Relaxed crystal structures

KNO (C2/m), relaxed in r2SCAN:
{"group": "I2/m", "cell": {"a": 4.308, "b": 3.648, "c": 11.995, "beta": 83.7}, "sites": [["K", "4i", -0.0315, 0, 0.3599], ["N", "4i", 0.1143, 0, 0.0292], ["O", "4i", 0.0243, 0, 0.1405]]}

KNO (P-1), relaxed in r2SCAN:
{"group": "P-1", "cell": {"a": 4.049, "b": 3.877, "c": 6.492, "alpha": 106.35, "beta": 103.69, "gamma": 89.81}, "sites": [["K", "2i", 0.3362, 0.3584, 0.7152], ["N", "2i", 0.126, 0.1068, 0.0609], ["O", "2i", 0.1636, 0.1462, 0.279]]}

NaNO (P-1), relaxed in r2SCAN:
{"group": "P-1", "cell": {"a": 3.497, "b": 3.494, "c": 5.988, "alpha": 103.72, "beta": 101.21, "gamma": 92.64}, "sites": [["Na", "2i", 0.3313, 0.3465, 0.7027], ["N", "2i", 0.132, 0.1301, 0.0639], ["O", "2i", 0.1712, 0.1442, 0.2958]]}

KNO (P21/c), relaxed in r2SCAN:
{"group": "P2_1/c", "cell": {"a": 6.368, "b": 5.608, "c": 5.586, "beta": 109.93}, "sites": [["K", "4e", 0.2816, 0.5196, 0.1662], ["N", "4e", 0.0596, 0.0747, 0.0797], ["O", "4e", 0.2791, 0.0201, 0.1597]]}

KNO (C2/c), relaxed in r2SCAN:
{"group": "C2/c", "cell": {"a": 6.322, "b": 9.28, "c": 6.522, "beta": 98.34}, "sites": [["K", "4a", 0, 0, 0], ["K", "4e", 0, 0.3568, 0.25], ["N", "8f", 0.0961, 0.7371, 0.2313], ["O", "8f", 0.1957, 0.612, 0.2105]]}

KNO (P21/m), relaxed in r2SCAN:
{"group": "P2_1/m", "cell": {"a": 3.861, "b": 5.99, "c": 8.645, "beta": 94.78}, "sites": [["K", "2e", 0.2571, 0.25, 0.0375], ["K", "2e", 0.6938, 0.25, 0.6463], ["N", "4f", 0.7402, 0.1438, 0.3261], ["O", "4f", 0.7925, 0.0335, 0.1944]]}
